Relaxed structures: Im-3m Ta(100) on Pm-3m TbHg(100)

5 cells of Ta(100) on 4 of TbHg(100), with [012] along [010]; the film is strained by +0.3% and +0.3% in the plane and −0.4% along its normal. The learned potential PET-MAD placed the film on the substrate, for up to three pairs of terminations. DFT then relaxed up to 6 Å on each side of the interface, with the rest of the substrate held and the rest of the film rigid, and the same atoms of each slab alone.

The interface (Hg16Ta35Tb16), relaxed in r2SCAN+rVV10:
67
Lattice="7.3893 0 0 0 7.3893 0 0 0 38.4" pbc="T T F"
Hg 1.845 1.84 6.809
Hg 5.54 1.84 6.809
Hg 1.845 5.535 6.809
Hg 5.54 5.535 6.809
Tb 3.694 3.689 8.461
Tb 7.388 3.689 8.461
Tb 3.694 7.384 8.461
Tb 7.388 7.384 8.461
Hg 1.849 1.853 10.341
Hg 5.544 1.853 10.341
Hg 1.849 5.548 10.341
Hg 5.544 5.548 10.341
Tb 0 0 12.187
Tb 3.695 0 12.187
Tb 0 3.695 12.187
Tb 3.695 3.695 12.187
Hg 1.847 1.847 14.034
Hg 5.542 1.847 14.034
Hg 1.847 5.542 14.034
Hg 5.542 5.542 14.034
Tb 3.654 0.042 15.918
Tb 0.039 3.649 15.923
Tb 3.737 3.736 15.922
Tb 7.344 7.349 15.919
Hg 1.847 1.841 17.423
Hg 5.543 5.543 17.423
Hg 1.843 5.542 17.8
Hg 5.529 1.845 17.971
Tb 0.443 0.565 19.742
Tb 3.227 3.123 19.748
Tb 6.813 4.144 19.744
Tb 4.253 6.927 19.744
Ta 5.53 1.841 21.844
Ta 2.613 0.616 22.04
Ta 1.054 3.054 22.037
Ta 4.313 4.754 22.04
Ta 6.75 6.314 22.037
Ta 1.836 5.531 23.301
Ta 0.319 1.042 23.544
Ta 3.352 2.633 23.541
Ta 6.327 4.017 23.542
Ta 4.735 7.05 23.543
Ta 2.567 0.33 25.137
Ta 1.107 3.345 25.136
Ta 4.024 4.802 25.137
Ta 7.038 6.262 25.137
Ta 5.532 1.838 25.186
Ta 0.359 1.099 26.82
Ta 3.314 2.577 26.82
Ta 6.27 4.054 26.82
Ta 1.837 5.532 26.82
Ta 4.792 7.01 26.82
Ta 2.574 0.359 28.491
Ta 5.53 1.837 28.491
Ta 1.096 3.315 28.491
Ta 4.052 4.793 28.491
Ta 7.008 6.271 28.491
Ta 0.354 1.098 30.154
Ta 3.31 2.576 30.154
Ta 6.265 4.054 30.154
Ta 1.832 5.532 30.154
Ta 4.788 7.01 30.154
Ta 2.569 0.36 31.585
Ta 5.525 1.838 31.585
Ta 1.091 3.315 31.585
Ta 4.047 4.793 31.585
Ta 7.002 6.271 31.585

The strained slab of Im-3m Ta(100) alone (Ta35), relaxed in r2SCAN+rVV10:
35
Lattice="7.3893 0 0 0 7.3893 0 0 0 23.04" pbc="T T F"
Ta 2.572 0.356 6.746
Ta 5.527 1.834 6.746
Ta 1.094 3.311 6.746
Ta 4.049 4.789 6.746
Ta 7.005 6.267 6.746
Ta 0.355 1.095 8.158
Ta 3.311 2.573 8.158
Ta 6.267 4.051 8.158
Ta 1.833 5.528 8.158
Ta 4.789 7.006 8.158
Ta 2.573 0.356 9.797
Ta 5.529 1.834 9.797
Ta 1.095 3.311 9.797
Ta 4.051 4.789 9.797
Ta 7.006 6.267 9.797
Ta 0.356 1.095 11.516
Ta 3.312 2.572 11.516
Ta 6.268 4.05 11.516
Ta 1.834 5.528 11.516
Ta 4.79 7.006 11.516
Ta 2.572 0.355 13.187
Ta 5.527 1.833 13.187
Ta 1.094 3.311 13.187
Ta 4.05 4.788 13.187
Ta 7.005 6.266 13.187
Ta 0.351 1.094 14.85
Ta 3.307 2.572 14.85
Ta 6.263 4.05 14.85
Ta 1.829 5.528 14.85
Ta 4.785 7.005 14.85
Ta 2.566 0.355 16.281
Ta 5.522 1.833 16.281
Ta 1.089 3.311 16.281
Ta 4.044 4.789 16.281
Ta 7 6.267 16.281

The interface (Hg16Ta35Tb16), relaxed in r2SCAN+rVV10:
67
Lattice="7.3893 0 0 0 7.3893 0 0 0 38.4" pbc="T T F"
Tb 0.001 3.691 7.035
Tb 3.696 3.691 7.035
Tb 0.001 7.385 7.035
Tb 3.696 7.385 7.035
Hg 1.847 1.851 8.697
Hg 5.542 1.851 8.697
Hg 1.847 5.545 8.697
Hg 5.542 5.545 8.697
Tb 0.001 3.691 10.675
Tb 3.695 3.691 10.675
Tb 0.001 7.386 10.675
Tb 3.695 7.386 10.675
Hg 1.847 1.847 12.481
Hg 5.542 1.847 12.481
Hg 1.847 5.542 12.481
Hg 5.542 5.542 12.481
Tb 0 0 14.328
Tb 3.695 0 14.328
Tb 0 3.695 14.328
Tb 3.695 3.695 14.328
Hg 1.961 1.936 16.189
Hg 5.459 1.953 16.177
Hg 1.928 5.436 16.178
Hg 5.443 5.467 16.167
Tb 0.008 0.008 17.889
Tb 7.381 3.7 17.859
Tb 3.701 7.383 17.859
Tb 3.687 3.696 19.076
Hg 5.382 1.011 20.007
Hg 0.994 2.021 20.017
Hg 6.388 5.391 20.01
Hg 2.008 6.403 20.016
Ta 3.064 1.462 21.788
Ta 5.934 3.073 21.789
Ta 1.451 4.337 21.791
Ta 4.325 5.948 21.789
Ta 7.386 0.009 21.892
Ta 5.185 0.765 23.337
Ta 0.757 2.216 23.336
Ta 3.696 3.704 23.268
Ta 6.636 5.192 23.336
Ta 2.208 6.644 23.336
Ta 0.005 0.009 24.939
Ta 2.979 1.49 24.95
Ta 5.913 2.984 24.95
Ta 1.486 4.423 24.95
Ta 4.419 5.917 24.95
Ta 5.178 0.747 26.643
Ta 0.744 2.225 26.643
Ta 3.7 3.703 26.643
Ta 6.656 5.181 26.643
Ta 2.222 6.659 26.643
Ta 0.004 0.008 28.314
Ta 2.96 1.486 28.314
Ta 5.915 2.963 28.314
Ta 1.482 4.441 28.314
Ta 4.438 5.919 28.314
Ta 5.173 0.747 29.977
Ta 0.74 2.225 29.977
Ta 3.695 3.703 29.977
Ta 6.651 5.18 29.977
Ta 2.217 6.658 29.977
Ta 7.388 0.008 31.408
Ta 2.954 1.486 31.408
Ta 5.91 2.964 31.408
Ta 1.477 4.442 31.408
Ta 4.432 5.92 31.408
